Relaxed structures: In0.375Ga0.625N/In0.1875Ga0.8125N on In0.375Ga0.625N(0001)

Each layer is strained to the substrate's lattice, and an alloy is one quasirandom cell.

Bulk In0.1875Ga0.8125N, strained in its (0001) plane (In0.1875Ga0.8125N), relaxed in r2SCAN+rVV10:
{"group": "Cm", "cell": {"a": 11.49, "b": 6.634, "c": 10.458, "beta": 90.0}, "sites": [["Ga", "2a", 0.1638, 0.5, 0.6241], ["Ga", "2a", 0.1649, 0, 0.1291], ["Ga", "2a", 0.1656, 0.5, 0.1294], ["Ga", "2a", 0.3329, 0.5, 0.3772], ["Ga", "2a", 0.3342, 0, 0.3726], ["Ga", "4b", 0.0814, 0.253, 0.8812], ["Ga", "4b", 0.084, 0.2515, 0.3729], ["Ga", "4b", 0.4184, 0.2478, 0.6194], ["Ga", "4b", 0.4184, 0.2512, 0.133], ["In", "2a", 0.1642, 0, 0.6255], ["In", "2a", 0.3334, 0.5, 0.8758], ["In", "2a", 0.3351, 0, 0.8806], ["N", "2a", 0.1565, 0, 0.9395], ["N", "2a", 0.1577, 0.5, 0.9425], ["N", "2a", 0.1657, 0.5, 0.435], ["N", "2a", 0.1667, 0, 0.4209], ["N", "2a", 0.3325, 0.5, 0.1883], ["N", "2a", 0.3333, 0, 0.1844], ["N", "2a", 0.3334, 0.5, 0.6695], ["N", "2a", 0.3433, 0, 0.6757], ["N", "4b", 0.0775, 0.2655, 0.6917], ["N", "4b", 0.0844, 0.2511, 0.187], ["N", "4b", 0.418, 0.2496, 0.4311], ["N", "4b", 0.4264, 0.2522, 0.9489]]}

A superlattice of the two layers (34 Ga, 14 In and 48 N atoms), relaxed in r2SCAN:
96
Lattice="6.634 0 0 -3.317 5.7452 0 0 0 31.8662" pbc="T T T"
N 1.78 0.891 0.699
N 4.872 0.89 0.712
N 0.011 3.968 0.72
N 3.323 3.825 0.892
In 0.013 1.905 1.304
Ga 3.322 1.882 1.411
Ga -1.649 4.816 1.391
Ga 1.667 4.813 1.41
N -1.738 4.863 3.333
N 0.02 1.795 3.44
N 3.321 1.9 3.395
N 1.761 4.855 3.368
Ga 4.997 0.969 4.025
In -0.004 3.833 4.004
Ga 3.346 3.839 3.968
Ga 1.657 0.944 4.053
N 3.427 3.786 5.936
N 1.656 0.947 6.04
N 4.991 1.062 5.983
N -0.087 3.777 6.113
Ga 3.334 1.928 6.579
Ga -0.009 1.929 6.676
Ga -1.653 4.764 6.667
In 1.683 4.783 6.676
N 3.315 1.93 8.503
N -1.58 4.725 8.624
N -0.007 2.027 8.656
N 1.571 4.725 8.797
In 1.678 0.956 9.361
In 4.944 0.98 9.409
Ga -0.022 3.842 9.371
In 3.337 3.801 9.446
N -0.028 3.941 11.391
N 1.76 0.907 11.523
N 4.849 0.916 11.555
N 3.308 3.808 11.602
In -0.007 1.926 12.134
Ga -1.666 4.793 12.127
Ga 1.633 4.788 12.108
Ga 3.3 1.903 12.222
N -1.759 4.828 14.08
N 1.736 4.823 14.068
N 3.304 1.917 14.204
N -0.009 1.813 14.265
Ga 1.642 0.915 14.776
Ga 4.972 0.912 14.767
In -0.01 3.863 14.825
Ga 3.305 3.866 14.771
N 1.651 0.819 16.709
N 4.965 0.817 16.702
N 3.308 3.947 16.783
N -0.008 3.92 16.949
In 3.309 1.896 17.429
In -0.01 1.864 17.497
Ga -1.66 4.805 17.478
Ga 1.644 4.805 17.477
N -1.575 4.857 19.45
N 1.566 4.858 19.449
N 3.313 1.797 19.579
N -0.004 1.906 19.658
In 3.312 3.845 20.144
Ga -0.004 3.861 20.123
Ga 1.668 0.94 20.192
Ga 4.958 0.941 20.193
N -0.001 3.843 22.106
N 1.662 0.948 22.159
N 4.97 0.948 22.16
N 3.316 3.831 22.277
Ga -0.001 1.925 22.723
Ga 3.316 1.907 22.783
Ga -1.645 4.785 22.767
Ga 1.644 4.784 22.768
N 0.002 1.931 24.695
N 3.318 1.919 24.746
N -1.647 4.783 24.709
N 1.65 4.783 24.709
Ga 1.648 0.943 25.283
Ga 4.989 0.943 25.282
Ga 0.002 3.846 25.316
Ga 3.319 3.859 25.308
N 1.641 0.853 27.206
N 4.999 0.853 27.204
N 0.004 3.936 27.268
N 3.32 3.958 27.282
In 3.321 1.911 27.894
Ga -1.639 4.812 27.904
Ga 1.646 4.813 27.904
In 0.003 1.923 27.989
N -1.558 4.85 29.88
N 1.569 4.852 29.88
N 3.325 1.821 30.024
N 0.005 1.922 30.161
Ga 1.709 0.931 30.623
Ga 4.939 0.931 30.631
Ga 0.007 3.897 30.609
In 3.321 3.859 30.612

A superlattice of the two layers (36 Ga, 12 In and 48 N atoms), relaxed in r2SCAN:
96
Lattice="6.634 0 0 -3.317 5.7452 0 0 0 31.8662" pbc="T T T"
N 0.017 1.794 0.641
N 3.318 1.905 0.738
N -1.741 4.863 0.681
N 1.761 4.852 0.717
Ga 5.005 0.975 1.33
In -0.006 3.813 1.31
Ga 3.346 3.841 1.315
Ga 1.645 0.953 1.36
N 5.004 1.072 3.297
N 3.429 3.791 3.279
N 1.651 0.957 3.359
N -0.083 3.776 3.428
Ga 3.34 1.931 3.907
Ga -0.006 1.936 4.018
Ga -1.647 4.768 3.994
In 1.682 4.792 4.003
N 3.325 1.932 5.839
N -0.004 2.031 6.001
N -1.573 4.724 5.96
N 1.577 4.725 6.132
In 1.686 0.955 6.696
Ga -0.015 3.847 6.721
In 4.948 0.977 6.758
In 3.341 3.803 6.797
N -0.015 3.947 8.758
N 1.772 0.907 8.859
N 4.859 0.913 8.909
N 3.317 3.814 8.968
In 0.009 1.92 9.48
Ga -1.655 4.806 9.496
Ga 1.645 4.796 9.498
Ga 3.307 1.897 9.573
N 3.308 1.903 11.549
N -1.749 4.848 11.462
N 1.749 4.835 11.487
N 0.012 1.794 11.604
Ga 3.336 3.83 12.131
Ga 1.653 0.937 12.192
Ga 4.982 0.958 12.155
In -0.015 3.831 12.174
N 4.979 1.059 14.116
N 3.421 3.767 14.123
N 1.656 0.943 14.179
N -0.095 3.758 14.292
Ga -0.014 1.893 14.838
Ga 3.328 1.892 14.771
Ga -1.653 4.783 14.825
In 1.671 4.797 14.823
N 3.315 1.788 16.747
N -0.01 1.895 16.837
N -1.577 4.841 16.784
N 1.561 4.839 16.951
Ga 1.665 0.946 17.44
Ga 4.954 0.96 17.486
Ga -0.021 3.827 17.464
In 3.331 3.798 17.477
N 1.655 0.959 19.437
N -0.023 3.824 19.443
N 4.959 0.972 19.465
N 3.312 3.823 19.607
Ga -0.008 1.92 20.058
Ga 3.304 1.908 20.114
Ga -1.657 4.791 20.086
Ga 1.634 4.788 20.064
N -0.004 1.925 22.033
N -1.657 4.787 22.037
N 1.642 4.783 22.024
N 3.308 1.916 22.079
Ga 1.644 0.94 22.627
Ga 4.978 0.937 22.619
Ga -0.005 3.849 22.648
Ga 3.308 3.859 22.648
N 4.989 0.846 24.548
N 1.64 0.848 24.555
N -0.002 3.937 24.61
N 3.314 3.953 24.638
In -0.004 1.921 25.324
In 3.317 1.902 25.263
Ga -1.641 4.811 25.268
Ga 1.637 4.811 25.268
N -1.553 4.85 27.259
N 1.558 4.852 27.258
N 3.322 1.803 27.407
N 0.002 1.919 27.488
Ga 1.681 0.94 28.004
Ga 4.96 0.939 28.011
Ga 0.004 3.866 27.99
In 3.318 3.853 27.962
N 1.676 0.95 29.967
N 4.973 0.946 29.98
N 0.009 3.846 29.993
N 3.323 3.825 30.105
Ga 0.011 1.891 30.549
Ga 3.32 1.898 30.629
Ga -1.663 4.811 30.61
Ga 1.679 4.805 30.629
